Relaxed crystal structures

AlSbSiO6 (P312), relaxed in r2SCAN:
{"group": "P312", "cell": {"a": 4.706, "c": 4.267}, "sites": [["Sb", "1a", 0, 0, 0], ["Al", "1d", "1/3", "2/3", 0.5], ["Si", "1f", "2/3", "1/3", 0.5], ["O", "6l", 0.3559, 0.0131, 0.2684]]}
